Relaxed structures: Pm-3m SrHg(110) on Fm-3m Cu(111)

4 cells of SrHg(110) on 15 of Cu(111), with [001] along [10-1]; the film is strained by −2.1% and −4.1% in the plane and +2.4% along its normal. The learned potential PET-MAD placed the film on the substrate, for up to three pairs of terminations. DFT then relaxed up to 6 Å on each side of the interface, with the rest of the substrate held and the rest of the film rigid, and the same atoms of each slab alone.

The interface (90 Cu, 20 Hg and 20 Sr atoms), relaxed in r2SCAN+rVV10:
130
Lattice="-7.5718 0 0 3.7859 -10.929 0 0 0 38.4" pbc="T T F"
Cu -2.523 -10.205 7.109
Cu 0.001 -10.205 7.109
Cu 2.524 -10.205 7.109
Cu -3.785 -8.019 7.109
Cu -1.261 -8.019 7.109
Cu 1.262 -8.019 7.109
Cu -5.047 -5.834 7.109
Cu -2.523 -5.834 7.109
Cu 0.001 -5.834 7.109
Cu -3.785 -3.648 7.109
Cu -1.261 -3.648 7.109
Cu 1.262 -3.648 7.109
Cu -5.047 -1.462 7.109
Cu -2.523 -1.462 7.109
Cu 0.001 -1.462 7.109
Cu -3.786 -9.477 9.137
Cu -1.262 -9.477 9.137
Cu 1.262 -9.477 9.137
Cu -2.524 -7.291 9.137
Cu 0 -7.291 9.137
Cu 2.524 -7.291 9.137
Cu -3.786 -5.106 9.137
Cu -1.262 -5.106 9.137
Cu 1.262 -5.106 9.137
Cu -5.048 -2.92 9.137
Cu -2.524 -2.92 9.137
Cu 0 -2.92 9.137
Cu -6.31 -0.734 9.137
Cu -3.786 -0.734 9.137
Cu -1.262 -0.734 9.137
Cu -3.781 -10.927 11.17
Cu -1.257 -10.927 11.17
Cu 1.267 -10.927 11.17
Cu -2.519 -8.741 11.17
Cu 0.005 -8.741 11.17
Cu 2.529 -8.741 11.17
Cu -3.781 -6.555 11.17
Cu -1.257 -6.555 11.17
Cu 1.267 -6.555 11.17
Cu -5.043 -4.369 11.17
Cu -2.519 -4.369 11.17
Cu 0.005 -4.369 11.17
Cu -6.305 -2.184 11.17
Cu -3.781 -2.184 11.17
Cu -1.257 -2.184 11.17
Cu -2.524 -10.209 13.233
Cu -0.005 -10.197 13.204
Cu 2.539 -10.201 13.207
Cu -3.777 -8.018 13.235
Cu -1.268 -8.014 13.229
Cu 1.267 -8.004 13.204
Cu -5.04 -5.83 13.228
Cu -2.521 -5.835 13.242
Cu 0 -5.827 13.227
Cu -3.786 -3.652 13.233
Cu -1.255 -3.651 13.233
Cu 1.263 -3.65 13.236
Cu -5.05 -1.474 13.207
Cu -2.517 -1.468 13.191
Cu 0.011 -1.475 13.21
Cu 1.278 -9.453 15.207
Cu -3.787 -0.758 15.193
Cu -1.223 -0.762 15.206
Cu -3.761 -9.485 15.295
Cu -1.26 -9.479 15.28
Cu -5.022 -7.301 15.268
Cu -2.511 -7.306 15.329
Cu 0.004 -7.301 15.256
Cu -3.776 -5.123 15.297
Cu -1.239 -5.123 15.3
Cu 1.276 -5.106 15.298
Cu -5.043 -2.934 15.301
Cu -2.51 -2.918 15.256
Cu 0.021 -2.94 15.31
Cu -6.295 -0.77 15.281
Cu -2.503 -0.012 17.105
Cu 0.047 -8.8 17.308
Cu 2.525 -8.79 17.331
Cu 1.28 -6.611 17.27
Cu -2.508 -4.349 17.285
Cu -3.746 -2.155 17.311
Cu -1.26 -2.165 17.331
Cu -4.992 -0.024 17.271
Cu -0.002 -0.023 17.307
Cu -3.787 -6.572 17.399
Cu -1.217 -6.585 17.384
Cu -5.005 -4.382 17.386
Cu 0.007 -4.396 17.407
Cu -2.495 -8.778 17.455
Cu -6.283 -2.205 17.454
Hg -4.155 -8.189 19.706
Hg -0.633 -8.169 19.714
Hg -4.4 -2.837 19.717
Hg -0.384 -2.811 19.704
Sr -2.387 -0.032 19.897
Sr 1.395 -5.585 20.01
Sr -2.388 -5.422 20.017
Sr -6.17 -0.043 20.001
Sr 1.395 -8.248 22.642
Sr -2.392 -2.75 22.643
Sr -2.391 -8.228 22.673
Sr -6.179 -2.773 22.67
Hg -4.285 -5.497 22.796
Hg -0.497 -5.501 22.799
Hg -4.265 -0.034 22.768
Hg -0.515 -0.036 22.762
Hg -4.284 -8.232 25.503
Hg -0.498 -8.232 25.503
Sr -2.391 -5.5 25.503
Sr 1.395 -5.5 25.503
Hg -4.284 -2.767 25.503
Hg -0.498 -2.767 25.503
Sr -6.177 -0.035 25.503
Sr -2.391 -0.035 25.503
Sr -2.392 -8.233 28.299
Sr 1.394 -8.233 28.299
Sr -6.178 -2.768 28.299
Sr -2.392 -2.768 28.299
Hg -4.282 -5.496 28.434
Hg -0.496 -5.496 28.434
Hg -4.282 -0.032 28.434
Hg -0.496 -0.032 28.434
Hg -4.29 -8.233 31.031
Hg -0.504 -8.233 31.031
Hg -4.29 -2.769 31.031
Hg -0.504 -2.769 31.031
Sr -2.393 -5.5 31.261
Sr 1.393 -5.5 31.261
Sr -6.179 -0.036 31.261
Sr -2.393 -0.036 31.261

The strained slab of Pm-3m SrHg(110) alone (20 Hg and 20 Sr atoms), relaxed in r2SCAN+rVV10:
40
Lattice="-7.5718 0 0 3.7859 -10.929 0 0 0 25.6" pbc="T T F"
Sr -2.388 -5.495 7.036
Sr 1.398 -5.491 7.035
Sr -6.174 -0.03 7.035
Sr -2.388 -0.028 7.033
Hg -4.281 -8.226 7.394
Hg -0.493 -8.226 7.392
Hg -4.276 -2.761 7.393
Hg -0.498 -2.76 7.393
Hg -4.279 -5.494 9.867
Hg -0.493 -5.494 9.867
Hg -4.277 -0.029 9.866
Hg -0.495 -0.029 9.867
Sr -2.386 -8.227 10.057
Sr 1.399 -8.225 10.057
Sr -6.172 -2.761 10.055
Sr -2.386 -2.762 10.059
Hg -4.279 -8.227 12.81
Hg -0.493 -8.227 12.81
Sr -2.386 -5.495 12.81
Sr 1.4 -5.495 12.81
Hg -4.279 -2.763 12.81
Hg -0.493 -2.763 12.81
Sr -6.172 -0.03 12.81
Sr -2.386 -0.03 12.81
Sr -2.387 -8.228 15.607
Sr 1.399 -8.228 15.607
Sr -6.173 -2.764 15.607
Sr -2.387 -2.764 15.607
Hg -4.277 -5.491 15.742
Hg -0.491 -5.491 15.742
Hg -4.277 -0.027 15.742
Hg -0.491 -0.027 15.742
Hg -4.285 -8.228 18.338
Hg -0.499 -8.228 18.338
Hg -4.285 -2.764 18.338
Hg -0.499 -2.764 18.338
Sr -2.388 -5.496 18.569
Sr 1.398 -5.496 18.569
Sr -6.174 -0.031 18.569
Sr -2.388 -0.031 18.569
